Relaxed point defects in YZnAsO (P4/nmm)

Each is one defect in a periodic cell, named by the atoms that it adds and removes. Nearby atoms may have rearranged, and its site needn't be the most stable one. Unless it was free, the lattice is the bulk crystal's, which may come from another functional.

One O vacancy (As16O15Y16Zn16, charge +1, atomic moments summing to 0.5 μB), loosely relaxed in r2SCAN:
63
Lattice="-7.8754 -7.8754 0 7.8754 -7.8754 0 0 -7.8754 8.8793" pbc="T T T"
O -0.989 -14.765 0.007
O 1.035 -12.843 0.001
O -0.98 -10.828 -0.001
O -6.841 -8.813 0.003
O -0.969 -6.89 0.013
Y -2.96 -10.826 1.076
Y 0.994 -10.827 1.075
Y 4.915 -10.83 1.075
Y 1.005 -6.89 1.087
Y 4.91 -6.89 1.087
Y 0.994 -2.954 1.076
Y 0.897 -14.765 1.154
Y -2.853 -6.89 1.165
As -4.919 -12.796 2.831
As 2.962 -12.831 2.787
As -0.978 -8.856 2.841
As 2.955 -8.859 2.83
As -4.914 -8.822 2.784
As -0.979 -4.923 2.842
As -1 -16.717 2.855
As -0.999 -12.814 2.855
Zn -0.987 -18.701 4.445
Zn 0.997 -16.714 4.401
Zn 2.956 -14.765 4.45
Zn -6.881 -12.801 4.437
Zn 1 -12.813 4.402
Zn 4.915 -12.808 4.415
Zn -4.924 -10.805 4.406
Zn -0.986 -10.829 4.444
Zn 2.951 -10.846 4.407
Zn 0.994 -8.852 4.437
Zn -2.959 -8.842 4.413
Zn 2.951 -6.889 4.438
Zn -2.973 -16.721 4.453
Zn -1.013 -14.765 4.502
Zn -2.97 -12.809 4.454
Zn -0.961 -6.888 4.483
As 0.99 -18.691 6.023
As 0.986 -14.764 6.041
As 4.926 -14.763 6.043
As -2.965 -10.815 6.028
As 0.991 -10.837 6.023
As 4.909 -10.837 6.029
As -3.005 -14.765 6.1
As 1.022 -6.888 6.079
Y -4.913 -16.827 7.719
Y -4.913 -12.704 7.717
Y -0.977 -20.677 7.799
Y -0.978 -16.728 7.803
Y 2.961 -16.718 7.785
Y -0.978 -12.803 7.802
Y 2.961 -12.813 7.786
Y -0.976 -8.853 7.799
O -2.947 -20.671 8.875
O 2.957 -18.691 8.865
O -2.999 -16.687 8.873
O 0.988 -16.735 8.877
O 4.929 -16.736 8.874
O 2.96 -14.765 8.877
O -2.998 -12.844 8.871
O 0.988 -12.796 8.877
O -0.98 -10.828 8.878
O 2.957 -10.84 8.866

One As vacancy (As15O16Y16Zn16, charge -3), loosely relaxed in r2SCAN:
63
Lattice="-7.8754 -7.8754 0 7.8754 -7.8754 0 0 -7.8754 8.8793" pbc="T T T"
O -0.909 -14.764 0.027
O 3.014 -6.899 0.067
Y 4.982 -10.821 1.041
Y -2.877 -6.912 1.025
Y 1 -6.9 1.015
Y 1.029 -2.947 1.048
Y 1.06 -14.767 1.148
Y -2.934 -10.851 1.051
Y 1.033 -10.863 1.068
Y 4.991 -6.9 1.101
As -0.999 -16.829 2.725
As -4.946 -12.827 2.815
As -0.991 -12.735 2.777
As -4.934 -8.91 2.769
As -1 -8.796 2.816
As 2.991 -8.826 2.795
As -1.02 -4.995 2.81
As 2.781 -12.813 2.913
Zn -2.908 -12.798 4.342
Zn 0.999 -8.764 4.332
Zn -2.868 -16.727 4.36
Zn 1.018 -16.637 4.448
Zn -4.828 -14.762 4.431
Zn 4.737 -12.97 4.367
Zn 6.861 -10.862 4.364
Zn -4.969 -10.821 4.393
Zn -1.003 -10.781 4.379
Zn 2.907 -10.807 4.384
Zn -3.126 -8.7 4.404
Zn 0.959 -4.946 4.393
Zn -0.977 -6.883 4.528
Zn -0.644 -14.701 4.568
Zn 0.975 -12.785 4.746
As 0.923 -18.776 5.988
As -2.807 -14.772 5.963
Zn 1.486 -14.793 5.965
As 4.891 -10.85 5.954
As -2.985 -10.83 5.965
As 0.932 -10.618 6.011
As 1.108 -6.864 6.033
As 4.973 -14.77 6.065
Y -0.928 -16.803 7.704
Y -0.917 -12.774 7.69
Y -0.936 -20.711 7.773
Y -4.885 -16.746 7.768
Y 3.007 -16.695 7.752
Y 3.006 -12.867 7.751
Y -4.87 -12.801 7.773
Y -0.93 -8.821 7.775
O -0.919 -14.784 8.718
O -0.944 -18.718 8.836
O 2.995 -18.714 8.838
O -2.893 -16.752 8.823
O 1.015 -16.753 8.836
O 4.974 -16.734 8.844
O 1.014 -12.802 8.826
O 2.986 -10.851 8.802
O -0.939 -10.837 8.808
O -2.906 -20.691 8.852
O 1.038 -20.691 8.851
O -6.837 -16.722 8.873
O -4.855 -14.767 8.856
O -2.892 -12.808 8.851

One As vacancy (As15O16Y16Zn16, charge -1), loosely relaxed in r2SCAN:
63
Lattice="-7.8754 -7.8754 0 7.8754 -7.8754 0 0 -7.8754 8.8793" pbc="T T T"
O -0.955 -14.768 0.031
O 0.993 -12.8 0.009
O -6.885 -8.857 0.005
O -4.927 -6.889 0.011
O -2.966 -4.918 0.005
Y 0.976 -10.807 1.039
Y 0.979 -6.891 0.975
Y 0.986 -2.974 1.037
Y -2.947 -10.839 1.082
Y 4.931 -10.818 1.074
Y -2.963 -6.894 1.08
Y 4.939 -6.886 1.088
Y 0.996 -14.766 1.153
As -4.945 -12.814 2.777
As -0.997 -12.803 2.841
As 2.958 -8.87 2.778
As -0.96 -8.844 2.773
As -0.983 -4.911 2.771
As -0.939 -16.676 2.911
As -4.946 -8.796 2.905
As 2.887 -12.922 2.965
Zn -2.942 -16.695 4.388
Zn 4.914 -12.862 4.396
Zn -2.951 -12.838 4.376
Zn 2.934 -10.868 4.374
Zn -4.941 -10.811 4.368
Zn -0.978 -10.841 4.379
Zn 6.901 -10.805 4.394
Zn 0.992 -8.885 4.361
Zn -2.959 -8.794 4.385
Zn -0.93 -6.88 4.364
Zn 2.943 -6.901 4.379
Zn 0.98 -4.899 4.36
Zn 1.024 -16.488 4.67
Zn 0.937 -13.048 4.655
Zn -0.842 -14.74 4.882
Zn 2.792 -14.794 5.082
As 0.98 -18.666 5.998
As -3.082 -14.761 6.04
As 5.146 -14.765 6.048
As 0.978 -10.874 5.997
As -2.965 -10.827 5.971
As 4.91 -10.828 5.974
As 1.009 -6.892 5.976
Y -1.038 -16.755 7.735
Y 3.008 -16.741 7.743
Y -1.037 -12.78 7.727
Y 3.01 -12.79 7.748
Y -0.965 -20.694 7.796
Y -4.924 -16.729 7.796
Y -4.924 -12.803 7.795
Y -0.966 -8.839 7.791
O 0.983 -16.716 8.743
O 0.981 -12.818 8.742
O -0.989 -18.697 8.846
O -0.989 -14.766 8.767
O 2.971 -14.768 8.804
O 2.962 -18.702 8.873
O -2.963 -16.737 8.876
O 4.944 -16.733 8.872
O 4.939 -12.798 8.862
O -0.987 -10.83 8.853
O 2.962 -10.836 8.862

One As vacancy (As15O16Y16Zn16, charge -2, atomic moments summing to 0.6 μB), loosely relaxed in r2SCAN:
63
Lattice="-7.8754 -7.8754 0 7.8754 -7.8754 0 0 -7.8754 8.8793" pbc="T T T"
O -0.91 -14.767 0.027
O 3.01 -6.891 0.084
Y -2.91 -6.893 1.049
Y 0.996 -6.892 1.039
Y 1.066 -14.766 1.117
Y -2.929 -10.841 1.061
Y 1.031 -10.848 1.059
Y 4.948 -10.818 1.059
Y 4.989 -6.892 1.109
Y 1.031 -2.937 1.058
As -1.009 -16.81 2.749
As -4.908 -12.824 2.824
As 2.914 -12.801 2.821
As -1.005 -12.726 2.753
As -4.958 -8.859 2.815
As -1.003 -8.808 2.826
As 2.975 -8.837 2.822
As -1.007 -4.964 2.824
Zn 0.992 -16.683 4.391
Zn -4.823 -14.767 4.44
Zn -0.686 -14.769 4.441
Zn 4.765 -12.957 4.425
Zn -2.899 -12.796 4.383
Zn 0.991 -12.849 4.406
Zn 6.856 -10.867 4.398
Zn -4.937 -10.816 4.389
Zn -1.016 -10.786 4.394
Zn 2.937 -10.84 4.388
Zn 4.977 -8.867 4.384
Zn 0.989 -8.827 4.363
Zn -3.106 -8.698 4.422
Zn 0.984 -4.944 4.366
Zn -0.979 -6.885 4.5
Zn 1.47 -14.768 5.922
As 0.951 -18.729 5.983
As -2.76 -14.77 5.966
As -2.975 -10.816 5.985
As 0.952 -10.795 5.981
As 4.899 -10.842 5.989
As 1.089 -6.887 6.013
As 4.982 -14.767 6.081
Y -0.947 -16.776 7.745
Y -0.947 -12.76 7.742
Y -0.95 -20.706 7.78
Y -4.878 -16.755 7.771
Y 3.009 -16.676 7.775
Y 3.008 -12.859 7.775
Y -4.876 -12.781 7.77
Y -0.949 -8.83 7.78
O 1.033 -20.682 8.847
O -0.948 -18.708 8.839
O 2.987 -18.694 8.831
O 1.01 -16.737 8.845
O -4.864 -14.767 8.827
O -0.935 -14.767 8.764
O 1.009 -12.797 8.844
O -0.947 -10.827 8.838
O 2.987 -10.842 8.831
O -2.906 -20.683 8.866
O -6.842 -16.727 8.85
O -2.908 -16.74 8.851
O 4.97 -16.727 8.866
O -2.907 -12.795 8.852

One As vacancy (As15O16Y16Zn16, charge -4, atomic moments summing to 0.5 μB), loosely relaxed in r2SCAN:
63
Lattice="-7.8754 -7.8754 0 7.8754 -7.8754 0 0 -7.8754 8.8793" pbc="T T T"
O 1.01 -8.88 0.028
O 1.008 -4.918 0.003
O 3.012 -6.896 0.086
Y -2.933 -10.839 1.018
Y 4.953 -10.831 1.016
Y 1.021 -2.934 1.048
Y 1.044 -14.771 1.144
Y 1.025 -10.868 1.058
Y -2.932 -6.901 1.068
Y 1.001 -6.894 1.052
Y 4.995 -6.898 1.084
As -0.993 -16.819 2.719
As -0.977 -12.746 2.75
As -4.927 -8.927 2.731
As -4.919 -12.814 2.822
As 2.93 -12.728 2.759
As -1.007 -8.812 2.845
As 2.98 -8.828 2.811
As -0.995 -4.983 2.848
Zn -2.878 -12.806 4.342
Zn -2.854 -16.71 4.355
Zn -4.863 -14.762 4.416
Zn 4.749 -12.946 4.387
Zn -4.961 -10.804 4.403
Zn -0.961 -10.83 4.38
Zn 2.946 -10.81 4.394
Zn 6.906 -10.83 4.376
Zn 0.989 -8.797 4.363
Zn -3.13 -8.717 4.391
Zn 0.983 -4.951 4.403
Zn 1.089 -16.538 4.461
Zn -1 -6.893 4.55
Zn -0.645 -14.686 4.622
Zn 1.182 -12.93 4.616
As 0.954 -18.774 5.997
As -2.874 -14.768 5.961
As 4.912 -14.771 6.048
As -2.957 -10.83 5.958
As 4.923 -10.839 5.962
As 0.968 -10.699 5.99
As 1.077 -6.883 6.037
Zn 1.262 -14.794 6.133
Y -0.893 -16.722 7.718
Y 2.961 -16.678 7.745
Y 2.966 -12.876 7.739
Y -0.901 -12.832 7.708
Y -0.942 -20.697 7.758
Y -4.889 -16.745 7.752
Y -4.886 -12.801 7.752
Y -0.943 -8.845 7.758
O 1.026 -20.698 8.849
O -0.944 -18.705 8.814
O 2.98 -18.703 8.797
O -2.907 -16.733 8.814
O 4.961 -16.731 8.823
O -4.883 -14.771 8.845
O -0.961 -14.773 8.848
O -2.907 -12.815 8.821
O 4.961 -12.813 8.827
O -0.943 -10.847 8.797
O 2.98 -10.849 8.788
O -0.917 -22.646 8.875
O -6.851 -16.722 8.853

One Zn vacancy (As16O16Y16Zn15, charge -2), loosely relaxed in r2SCAN:
63
Lattice="-7.8754 -7.8754 0 7.8754 -7.8754 0 0 -7.8754 8.8793" pbc="T T T"
O -0.959 -14.767 0.029
O 0.985 -8.857 0.002
O 4.923 -8.859 0.003
O -1.001 -6.89 0.029
O 2.954 -6.891 0.021
O 0.983 -4.926 0.001
O 4.924 -4.926 0.002
Y 1.02 -14.767 1.109
Y -2.979 -10.818 1.07
Y 1.007 -10.838 1.078
Y 4.899 -10.838 1.075
Y -2.987 -6.892 1.113
Y 0.974 -6.891 1.095
Y 4.932 -6.892 1.088
Y 1.007 -2.944 1.078
As -4.916 -12.821 2.836
As 2.955 -12.782 2.781
As -4.922 -8.868 2.782
As 2.958 -8.837 2.838
As -0.957 -16.726 2.863
As -0.955 -12.805 2.864
As -1.004 -8.854 2.865
As -1.004 -4.928 2.864
Zn -0.986 -18.704 4.445
Zn 1.139 -16.586 4.427
Zn -4.921 -14.766 4.443
Zn 1.142 -12.948 4.43
Zn 4.773 -12.946 4.43
Zn -2.942 -12.789 4.425
Zn 2.954 -10.859 4.394
Zn -4.921 -10.793 4.398
Zn -0.986 -10.828 4.446
Zn 0.979 -8.865 4.423
Zn 4.934 -8.865 4.424
Zn -3.105 -8.709 4.43
Zn 0.98 -4.913 4.422
Zn -0.944 -14.766 4.49
Zn -1.027 -6.89 4.49
As 0.994 -18.691 6.01
As -2.966 -14.765 6.033
As -2.963 -10.813 6.01
As 0.994 -10.84 6.007
As 4.912 -10.841 6.008
As 0.998 -6.89 6.031
As 0.985 -14.769 6.088
As 4.923 -14.769 6.087
Y -0.99 -20.692 7.79
Y -4.915 -16.748 7.78
Y -0.975 -16.718 7.793
Y 2.961 -16.702 7.76
Y -4.916 -12.787 7.776
Y -0.976 -12.817 7.789
Y 2.96 -12.832 7.76
Y -0.992 -8.844 7.793
O 2.955 -18.684 8.836
O 2.953 -10.851 8.835
O 0.987 -20.674 8.864
O -0.979 -18.706 8.878
O -2.953 -16.731 8.867
O -4.917 -14.766 8.85
O -2.955 -12.8 8.868
O -0.979 -10.831 8.878
O 0.987 -8.859 8.863

One interstitial O atom (As16O17Y16Zn16, charge -2), relaxed in r2SCAN:
65
Lattice="-7.8754 -7.8754 0 7.8754 -7.8754 0 0 -7.8754 8.8793" pbc="T T T"
O 0.985 -8.849 0.042
O -0.975 -6.889 0.044
O 0.986 -1.007 0.002
O 2.948 -6.887 0.052
O 0.985 -4.922 0.053
Y 0.982 -14.757 1.046
Y -2.951 -10.826 1.067
Y 0.982 -10.823 1.088
Y 4.918 -10.822 1.067
Y -2.952 -6.891 1.089
Y 0.983 -6.888 1.13
Y 4.92 -6.891 1.093
Y 0.981 -2.949 1.095
As -1.171 -16.91 2.802
As -1.133 -12.636 2.808
As 3.111 -12.639 2.804
As -4.725 -9.026 2.796
As -4.936 -12.821 2.892
As -0.958 -8.829 2.887
As 2.939 -8.831 2.889
As -0.963 -4.948 2.888
O 0.983 -14.819 3.165
Zn 0.988 -16.708 4.14
Zn 0.988 -12.862 4.211
Zn -0.877 -14.779 4.251
Zn 2.846 -14.78 4.252
Zn -2.969 -16.749 4.494
Zn -4.919 -14.76 4.506
Zn -6.887 -12.794 4.471
Zn -2.952 -12.784 4.478
Zn 4.928 -12.79 4.477
Zn -4.887 -10.837 4.49
Zn -0.997 -10.809 4.493
Zn 2.972 -10.814 4.488
Zn 6.858 -10.847 4.499
Zn -2.929 -8.869 4.49
Zn 0.989 -8.847 4.466
Zn -0.983 -6.885 4.501
As 0.988 -18.648 6.007
As -2.898 -14.76 6.023
As 4.876 -14.765 6.029
As 0.987 -10.85 6.024
As 0.989 -14.744 6.107
As -2.946 -10.828 6.118
As 4.912 -10.835 6.119
As 0.984 -6.882 6.096
Y -0.988 -20.665 7.8
Y -4.916 -16.739 7.802
Y -0.952 -16.702 7.784
Y 2.931 -16.703 7.788
Y -4.911 -12.789 7.8
Y -0.95 -12.821 7.794
Y 2.929 -12.819 7.795
Y -0.981 -8.862 7.804
O 0.985 -20.636 8.867
O -0.97 -18.682 8.859
O 2.945 -18.685 8.862
O -2.935 -16.724 8.855
O 4.908 -16.721 8.858
O -4.89 -14.763 8.869
O 6.865 -14.763 8.875
O -2.938 -12.803 8.866
O 4.909 -12.805 8.87
O -0.971 -10.841 8.866
O 2.946 -10.839 8.871

One interstitial As atom (As17O16Y16Zn16, charge +1), loosely relaxed in r2SCAN:
65
Lattice="-7.8754 -7.8754 0 7.8754 -7.8754 0 0 -7.8754 8.8793" pbc="T T T"
O -0.964 -14.782 0.003
O -6.856 -8.88 -0.001
O 2.973 -10.908 0.133
O 0.997 -8.869 0.075
O 4.993 -8.884 0.136
O -0.972 -6.924 0.136
O 2.986 -6.911 0.132
O -2.975 -4.956 0.107
O 1.016 -4.966 0.064
O -0.956 -2.942 0.103
Y 1.002 -14.788 1.038
Y -2.93 -10.853 0.994
Y 0.944 -10.868 1.099
Y -2.954 -6.97 1.081
Y 4.961 -6.867 1.118
Y 1.052 -2.976 1.094
Y 4.952 -10.866 1.214
Y 1.005 -6.914 1.174
As -1.115 -12.625 2.734
As -4.719 -9.098 2.706
As -0.874 -16.826 2.826
As 2.862 -12.743 2.829
As -0.977 -4.88 2.848
As -4.945 -12.791 2.881
As -0.925 -8.934 2.859
As 3.005 -8.933 2.885
Zn 3.137 -14.858 3.814
Zn -1.113 -14.732 3.93
Zn 1.152 -16.911 4.275
Zn 0.854 -12.682 4.339
Zn -0.903 -6.908 4.267
Zn -2.901 -16.783 4.444
Zn 4.92 -12.768 4.402
Zn 2.928 -6.913 4.372
Zn -6.897 -12.769 4.483
Zn -2.969 -12.753 4.462
Zn -2.886 -8.94 4.466
Zn 1.031 -8.916 4.465
Zn -0.959 -18.722 4.567
Zn -4.863 -10.884 4.567
Zn 2.958 -10.853 4.579
Zn -1 -10.816 4.578
As 2.228 -15.23 5.934
As 4.934 -14.763 5.937
As -2.901 -14.774 5.963
As 0.009 -14.418 6.002
As 0.948 -6.907 6.02
As 1.02 -18.691 6.084
As 4.943 -10.852 6.071
As 0.99 -10.847 6.098
As -2.939 -10.837 6.165
Y -0.96 -20.699 7.776
Y -4.911 -16.768 7.764
Y -0.931 -16.716 7.832
Y 2.952 -12.863 7.84
Y -4.895 -12.799 7.853
Y -0.965 -8.903 7.862
Y 3.03 -16.829 8.048
Y -1.002 -12.78 8.001
O -0.954 -18.721 8.812
O -2.932 -16.748 8.799
O 4.94 -12.84 8.829
O 2.969 -10.861 8.816
O 0.988 -20.701 8.867
O -4.91 -14.8 8.858

One interstitial As atom (As17O16Y16Zn16, charge +3), loosely relaxed in r2SCAN:
65
Lattice="-7.8754 -7.8754 0 7.8754 -7.8754 0 0 -7.8754 8.8793" pbc="T T T"
O -4.909 -10.824 0.001
O -0.991 -10.83 0.01
O 2.967 -10.827 0.006
O -2.952 -8.867 0.011
O 4.93 -8.866 0.004
O -2.942 -4.91 0
O -0.988 -2.948 0.003
Y 0.985 -14.747 0.743
Y 0.986 -10.812 1.033
Y -2.925 -6.884 1.026
Y 0.985 -6.888 1.026
Y 4.9 -6.885 1.023
Y 0.988 -2.97 1.024
Y -2.952 -10.831 1.073
Y 4.918 -10.834 1.071
As -4.903 -12.761 2.795
As -1.018 -8.869 2.806
As 2.994 -8.867 2.802
As -0.993 -4.883 2.798
As -0.998 -12.805 2.9
As 2.971 -12.788 2.895
As -0.956 -16.734 2.963
As -4.954 -8.872 2.958
As 0.973 -14.946 3.476
Zn -3.013 -12.752 4.438
Zn 4.985 -12.748 4.434
Zn 0.992 -12.449 4.419
Zn 0.987 -8.835 4.389
Zn -0.951 -6.88 4.376
Zn 2.918 -6.879 4.366
Zn 0.987 -4.964 4.375
Zn -4.908 -10.917 4.521
Zn 6.881 -10.913 4.513
Zn -1.017 -10.759 4.467
Zn 2.991 -10.753 4.476
Zn -2.902 -8.852 4.478
Zn 4.871 -8.847 4.482
Zn 0.99 -17.137 4.619
Zn -1.3 -14.692 4.619
Zn 3.267 -14.69 4.579
As 0.988 -14.787 5.969
As 0.986 -6.898 5.984
As -3.103 -14.747 6.109
As 5.055 -14.745 6.095
As -2.95 -10.817 6.068
As 0.984 -10.75 6.081
As 4.93 -10.809 6.066
As 0.983 -18.874 6.156
Y -1.016 -20.644 7.759
Y -4.889 -16.764 7.76
Y -1.009 -16.766 7.801
Y 2.989 -16.764 7.796
Y -4.881 -12.768 7.766
Y -1.004 -12.759 7.783
Y 2.984 -12.761 7.783
Y -1.004 -8.889 7.754
O 0.986 -20.622 8.792
O 0.988 -16.727 8.822
O -4.868 -14.767 8.813
O -0.967 -14.761 8.807
O 2.946 -14.762 8.804
O 6.849 -14.766 8.789
O 0.987 -12.805 8.809
O 0.988 -8.897 8.796
O -2.956 -20.661 8.875

One interstitial As atom (As17O16Y16Zn16, charge -1), relaxed in r2SCAN:
65
Lattice="-7.8754 -7.8754 0 7.8754 -7.8754 0 0 -7.8754 8.8793" pbc="T T T"
O -0.987 -10.79 0.022
O 0.977 -8.827 0.009
O 4.88 -8.827 0.002
O -0.988 -6.865 0.027
O 6.853 -6.851 -0.001
O -1.022 -2.928 0.002
Y 0.961 -14.704 1.007
Y -3.006 -10.827 0.971
Y -3.008 -6.828 0.971
Y 0.961 -2.949 1.012
Y 0.97 -10.793 1.09
Y 4.876 -10.792 1.077
Y 0.968 -6.863 1.092
Y 4.877 -6.863 1.076
As -0.985 -16.709 2.78
As -1.01 -12.768 2.794
As -1.039 -8.828 2.781
As -1.013 -4.888 2.799
As -4.945 -12.965 2.939
As 2.921 -12.549 2.935
As -4.944 -10.027 2.92
As 2.934 -8.828 2.86
As -4.949 -7.588 2.92
Zn 1.029 -16.727 4.311
Zn -0.981 -14.751 4.35
Zn -3.046 -8.836 4.327
Zn -2.926 -16.702 4.412
Zn -2.934 -12.829 4.435
Zn 0.923 -12.709 4.435
Zn 4.92 -12.705 4.433
Zn -1.036 -10.787 4.355
Zn 6.886 -10.791 4.364
Zn 0.906 -8.824 4.398
Zn -1.044 -6.869 4.355
Zn 0.924 -4.951 4.435
Zn 2.928 -6.97 4.545
Zn 2.921 -10.68 4.552
Zn 2.919 -14.445 5.006
Zn -4.942 -11.116 4.977
As 0.887 -6.891 6.049
As 0.815 -18.687 6.104
As -2.908 -14.765 6.053
As 0.797 -14.718 6.108
As 5.042 -14.723 6.105
As -2.831 -10.811 6.105
As 0.884 -10.764 6.052
As 4.965 -10.769 6.054
Y -4.959 -16.703 7.716
Y -1.007 -20.632 7.784
Y -1.005 -16.702 7.819
Y 2.927 -16.702 7.787
Y -1.006 -12.772 7.788
Y 2.917 -12.792 7.754
Y -4.955 -12.738 7.751
Y -1.001 -8.828 7.812
O -4.96 -14.709 8.727
O 2.915 -10.822 8.73
O 2.927 -18.659 8.849
O 0.972 -20.615 8.854
O -6.891 -16.703 8.868
O -3.019 -16.703 8.851
O 2.925 -14.746 8.854
O 0.972 -12.79 8.862
O 4.876 -12.794 8.851
O -2.999 -12.736 8.852

One interstitial As atom (As17O16Y16Zn16, charge -3), loosely relaxed in r2SCAN:
65
Lattice="-7.8754 -7.8754 0 7.8754 -7.8754 0 0 -7.8754 8.8793" pbc="T T T"
O 1.003 -8.923 0.227
O -1.035 -6.891 0.222
O 3.034 -6.89 0.191
O 1.004 -4.855 0.236
Y 0.993 -14.765 0.848
Y -2.954 -10.822 0.999
Y 4.923 -10.832 0.997
Y 0.987 -10.91 1.064
Y -3.044 -6.889 1.102
Y 1.005 -6.891 1.15
Y 5.018 -6.89 1.118
Y 0.985 -2.867 1.069
As 3.178 -12.552 2.624
As -1.211 -12.504 2.645
As 6.671 -9.151 2.635
As -4.707 -9.1 2.62
As -4.898 -12.805 2.865
As -0.992 -8.854 2.87
As 2.976 -8.854 2.862
As -0.995 -4.933 2.869
As 0.883 -14.77 3.636
Zn 1.009 -17.106 3.936
Zn 1.004 -12.427 3.923
Zn 2.945 -6.893 4.35
Zn -2.861 -16.701 4.387
Zn -2.868 -12.827 4.399
Zn 4.846 -12.827 4.388
Zn -4.831 -10.851 4.431
Zn 3.046 -10.804 4.431
Zn 0.99 -8.89 4.418
Zn -3.042 -8.821 4.381
Zn -0.987 -6.895 4.352
Zn 0.986 -4.893 4.406
Zn 6.807 -10.866 4.459
Zn -1.069 -10.784 4.465
Zn 2.673 -14.732 5.111
Zn -0.772 -14.759 5.219
As 0.995 -18.6 5.96
As -2.992 -14.766 6.029
As 4.901 -14.766 6.006
As 0.997 -10.94 5.958
As 0.981 -6.886 5.998
As -2.965 -10.814 6.075
As 4.914 -10.837 6.076
As 0.983 -14.761 6.869
Y -1.016 -20.646 7.708
Y -4.88 -16.764 7.701
Y -4.88 -12.769 7.705
Y -1.014 -8.886 7.708
Y -0.906 -16.687 7.911
Y 2.913 -16.699 7.887
Y -0.905 -12.843 7.918
Y 2.912 -12.83 7.893
O 0.987 -20.658 8.732
O 0.988 -8.873 8.73
O -0.954 -18.702 8.78
O 2.94 -18.713 8.786
O -2.95 -16.707 8.808
O 4.936 -16.708 8.823
O -4.901 -14.767 8.751
O 6.881 -14.766 8.755
O -2.951 -12.823 8.808
O 4.936 -12.821 8.825
O -0.952 -10.827 8.78
O 2.938 -10.816 8.787

One interstitial As atom (As17O16Y16Zn16, charge -2, atomic moments summing to 0.6 μB), relaxed in r2SCAN:
65
Lattice="-7.8754 -7.8754 0 7.8754 -7.8754 0 0 -7.8754 8.8793" pbc="T T T"
O -4.888 -10.815 0.025
O 2.996 -10.831 0.013
O -2.901 -8.836 0.004
O 2.976 -6.87 0.003
O -4.871 -6.878 0.051
Y 0.97 -14.716 0.965
Y 0.975 -10.805 1.031
Y 4.963 -6.842 1.005
Y 0.979 -2.959 1.029
Y -2.889 -10.808 1.053
Y 4.972 -10.834 1.052
Y -2.905 -6.877 1.095
Y 1.002 -6.877 1.075
As -4.824 -12.789 2.806
As 2.925 -12.796 2.81
As -0.937 -12.274 2.799
As -4.904 -8.878 2.781
As 3.013 -8.871 2.768
As -0.942 -8.815 2.849
As 6.925 -9.649 2.938
As -0.947 -4.961 2.884
As -0.951 -15.022 3.006
Zn 2.945 -14.776 4.331
Zn 3.033 -6.892 4.318
Zn -2.888 -16.765 4.401
Zn 0.989 -16.778 4.39
Zn -6.8 -12.831 4.398
Zn 4.895 -12.812 4.391
Zn -2.802 -12.744 4.441
Zn -4.866 -10.833 4.382
Zn 2.969 -10.829 4.363
Zn -2.949 -8.833 4.394
Zn 1.072 -8.83 4.389
Zn -0.954 -6.897 4.442
Zn 0.913 -12.752 4.464
Zn -0.938 -10.657 4.639
Zn -0.945 -18.945 4.861
Zn -0.967 -14.449 5.264
As 4.911 -14.769 6.007
As 1.065 -6.899 6.01
As 1.162 -18.755 6.093
As -3.168 -14.859 6.138
As 1.231 -14.859 6.131
As 4.812 -10.871 6.09
As -2.994 -10.779 6.075
As 1.102 -10.777 6.072
Y -0.963 -20.639 7.701
Y -0.961 -8.853 7.72
Y -4.89 -16.72 7.839
Y -0.953 -16.693 7.759
Y 3.001 -16.729 7.822
Y -4.877 -12.797 7.795
Y -0.955 -12.788 7.753
Y 2.985 -12.775 7.786
O 6.907 -14.734 8.719
O -2.908 -20.639 8.826
O 0.991 -20.637 8.813
O -0.956 -18.662 8.752
O -0.96 -10.828 8.772
O 1.002 -16.713 8.874
O 4.986 -16.723 8.877
O -0.949 -14.754 8.859
O -2.906 -12.802 8.871
O 1.005 -12.8 8.864
O 0.968 -8.847 8.863

One interstitial Y atom (As16O16Y17Zn16, charge +3), loosely relaxed in r2SCAN:
65
Lattice="-7.8754 -7.8754 0 7.8754 -7.8754 0 0 -7.8754 8.8793" pbc="T T T"
O -2.968 -12.77 0.038
O -4.897 -10.839 0.041
O -1.008 -10.813 0.045
O 2.981 -10.81 0.041
O -2.938 -8.881 0.048
O 0.986 -8.851 0.005
O 4.911 -8.879 0.034
O -0.975 -6.887 0.003
O 2.95 -6.887 0.002
O 0.985 -4.924 0.003
O -1.005 -2.961 0.044
Y 0.986 -14.756 0.149
O -2.935 -4.893 0.051
Y 0.986 -10.827 1.043
Y -2.945 -6.887 1.049
Y 4.92 -6.887 1.039
Y 0.985 -2.95 1.044
Y 0.984 -6.887 1.099
Y -2.955 -10.828 1.154
Y 4.923 -10.82 1.154
As -0.998 -16.742 2.924
As -4.925 -12.796 2.853
As -0.988 -12.793 2.906
As 2.952 -12.788 2.906
As -4.915 -8.878 2.922
As -0.974 -8.852 2.852
As 2.96 -8.86 2.852
As -0.97 -4.921 2.855
Y 0.984 -14.78 3.035
Zn 4.981 -12.793 4.435
Zn 0.99 -8.851 4.436
Zn 2.95 -6.891 4.443
Zn 0.989 -4.936 4.445
Zn -3.01 -12.795 4.453
Zn -4.92 -10.894 4.493
Zn 6.888 -10.89 4.484
Zn -0.983 -10.768 4.468
Zn 2.954 -10.771 4.479
Zn -2.887 -8.859 4.451
Zn 4.862 -8.856 4.474
Zn -0.957 -6.888 4.465
Zn 0.983 -17.031 4.601
Zn -1.267 -14.759 4.64
Zn 3.239 -14.762 4.633
Zn 0.984 -12.521 4.596
As 0.983 -14.774 5.887
As -2.948 -10.83 6.042
As 4.918 -10.828 6.045
As 1.003 -6.897 6.033
As 0.981 -18.783 6.145
As 5.013 -14.759 6.134
As 0.983 -10.758 6.137
As -3.044 -14.76 6.151
Y -1.107 -20.547 7.714
Y -4.795 -16.853 7.722
Y -4.789 -12.671 7.721
Y -1.101 -8.978 7.714
Y -0.988 -16.739 7.847
Y 2.962 -16.74 7.843
Y -0.988 -12.785 7.845
Y 2.962 -12.785 7.843
O 0.988 -20.535 8.661
O -4.788 -14.762 8.687
O 6.762 -14.763 8.662
O 0.988 -8.985 8.672
